Relaxed surfaces of Ti2Si3Al (Amm2)

Miller indices refer to the conventional cell with roughly a = 3.6 Å, b = 3.6 Å, c = 13.6 Å. A slab's termination, or an adsorbate's site, needn't be the most stable one. Unless it was free, the lattice is the bulk crystal's, which may come from another functional.

A (001) slab with H added as an adsorbate (Al4HSi12Ti8), relaxed in r2SCAN with the first 16 atoms held:
25
Lattice="3.5953 3.6081 0 -3.5953 3.6081 0 0 0 26.4908" pbc="T T F"
Si -1.798 3.608 6.288
Si 1.798 3.608 6.288
Ti 0 1.804 6.551
Ti 0 5.412 6.551
Si 0 0 8.608
Al -1.798 1.804 8.62
Al 1.798 1.804 8.62
Si 0 3.608 8.608
Ti -1.798 3.608 10.685
Ti 1.798 3.608 10.685
Si 0 1.804 11.171
Si 0 5.412 11.171
Si -1.798 1.804 12.82
Si 1.798 1.804 12.82
Ti 0 0 13.289
Ti 0 3.608 13.289
Al 1.814 3.589 15.34
Si -0.017 1.83 15.375
Al -1.823 3.621 15.362
Si 0.016 5.384 15.389
Ti 1.808 5.394 17.39
Ti 1.797 1.81 17.474
Si 0.032 3.615 17.562
Si 0.037 0.041 17.895
H -2.466 4.375 18.932

A (001) slab with H added as an adsorbate (Al4HSi12Ti8), relaxed in r2SCAN with the first 16 atoms held:
25
Lattice="3.5953 3.6081 0 -3.5953 3.6081 0 0 0 26.4908" pbc="T T F"
Si 0 0 6.306
Si 0 3.608 6.306
Ti -1.798 1.804 6.561
Ti 1.798 1.804 6.561
Si 0 1.804 8.591
Al -1.798 3.608 8.642
Al 1.798 3.608 8.642
Si 0 5.412 8.591
Ti 0 0 10.702
Ti 0 3.608 10.702
Si -1.798 1.804 11.171
Si 1.798 1.804 11.171
Si 0 1.804 12.82
Si 0 5.412 12.82
Ti -1.798 3.608 13.306
Ti 1.798 3.608 13.306
Al -1.798 1.811 15.353
Si 0.011 3.609 15.36
Si 3.584 3.609 15.36
Al -1.798 5.401 15.356
Ti 0.043 1.816 17.437
Ti -0.043 5.425 17.437
Si 1.798 3.7 17.587
Si -1.798 3.546 17.775
H -1.798 5.086 18.562

A (001) slab with H added as an adsorbate (Al4HSi12Ti8), relaxed in r2SCAN with the first 16 atoms held:
25
Lattice="3.5953 3.6081 0 -3.5953 3.6081 0 0 0 26.4908" pbc="T T F"
Si 0 0 6.306
Si 0 3.608 6.306
Ti -1.798 1.804 6.561
Ti 1.798 1.804 6.561
Si 0 1.804 8.591
Al -1.798 3.608 8.642
Al 1.798 3.608 8.642
Si 0 5.412 8.591
Ti 0 0 10.702
Ti 0 3.608 10.702
Si -1.798 1.804 11.171
Si 1.798 1.804 11.171
Si 0 1.804 12.82
Si 0 5.412 12.82
Ti -1.798 3.608 13.306
Ti 1.798 3.608 13.306
Al -1.797 1.818 15.383
Si 0.004 3.608 15.404
Si 3.593 3.608 15.405
Al -1.797 5.399 15.383
Ti 0 1.804 17.464
Si 1.796 3.608 17.508
Ti 0 5.412 17.464
Si -1.797 3.608 18.37
H -1.785 3.608 19.891
